Relaxed point defects in Ca6In3Mg20 (R-3m)

Each is one defect in a periodic cell, named by the atoms that it adds and removes. Nearby atoms may have rearranged, and its site needn't be the most stable one. Unless it was free, the lattice is the bulk crystal's, which may come from another functional.

One interstitial H atom (Ca6HIn3Mg20), relaxed in r2SCAN with the lattice free:
30
Lattice="-5.0867 -8.8472 0.004 -10.1734 0 0 5.0867 -2.9454 -8.3495" pbc="T T T"
H -5.068 -4.984 -7.639
Mg 0.018 -5.895 -7.216
Mg -5.068 -6.93 -6.958
Mg -6.653 -9.782 -6.929
Mg -3.484 -9.782 -6.929
Ca 0.018 -9.371 -6.686
Ca -7.043 -4.183 -6.748
Ca -3.094 -4.183 -6.748
Mg -7.678 -7.321 -5.2
Mg -2.459 -7.321 -5.2
Mg 0.018 -3.069 -5.185
Mg -5.068 -8.858 -4.339
Mg -10.155 -5.936 -4.181
Mg -7.61 -1.481 -4.197
Mg -2.527 -1.481 -4.197
Mg -5.068 -5.934 -4.14
Mg -5.068 -2.973 -4.044
Mg -10.155 -8.771 -3.199
Mg -7.702 -4.474 -3.209
Mg -2.435 -4.474 -3.209
Ca -13.148 -7.632 -1.705
Ca -7.162 -7.632 -1.705
Ca -10.155 -2.377 -1.59
Mg -6.647 -2.056 -1.456
Mg -3.49 -2.056 -1.456
Mg -5.068 -4.8 -1.444
Mg -10.155 -5.88 -1.154
In -10.155 -8.852 -0.026
In -12.716 -4.465 -0.009
In -7.594 -4.465 -0.009
